Tetragonal Hf2OF5 from first principles

This crystal was modelled from Ti2OF5 (Imm2; itself a constructed crystal) by replacing Ti by Hf.

How was it computed?
Structure relaxed by r2SCAN in our DFT code. Relaxed separately: the hybrid HSE06 (our DFT code) and the machine-learned potential SevenNet-0.

Computing times, on virtual CPUs of a shared AMD EPYC server
Method | k-points | One run
r2SCAN (our DFT code) | 9×9×9 | 70 s on 1 CPU
SCAN+rVV10 (VASP) | 9×9×9 | not given
rSCAN (VASP) | 9×9×9 | not given
HSE06 (our DFT code) | 9×9×9 | 2 min on 16 CPUs
SevenNet-0 | n/a | under 1 s on 1 CPU
One run is the wall time to compute the 8-atom cell from scratch, at fixed geometry with those k-points, plus any analysis of its bands, orbitals and charges, which differs between methods.

HSE06 tends to make a metal's bands too wide and its moments too large, so a GGA is often nearer to measurement. The density of states is a broadened average over interpolated bands, and can be 20% or more from the value at the Fermi level itself.

What does the calculation predict?
Method | Formation energy (eV/atom) | Volume per atom (Å³) | Density of states within 0.4 eV of E_F (states/eV per atom)
r2SCAN | −3.675 | 17.48 | 0.44
HSE06 | −3.537 | 17.59 | 0.39
SevenNet-0 | −3.513 | 17.87 | n/a

It has no band gap in r2SCAN, and the states at the Fermi level are mainly Hf d. It has none in HSE06 either.

What is known of its stability?
At 0 K, r2SCAN finds no imaginary vibration at the zone centre, though PBEsol in our DFT code finds almost no stiffness against one strain.

Where are the atoms?
Tetragonal, I4/mmm (No. 139), with a = 5.864 Å, c = 8.135 Å
O 2a (0, 0, 0)
F 2b (0, 0, 1/2), 8f (1/4, 1/4, 1/4)
Hf 4e (0, 0, 0.237)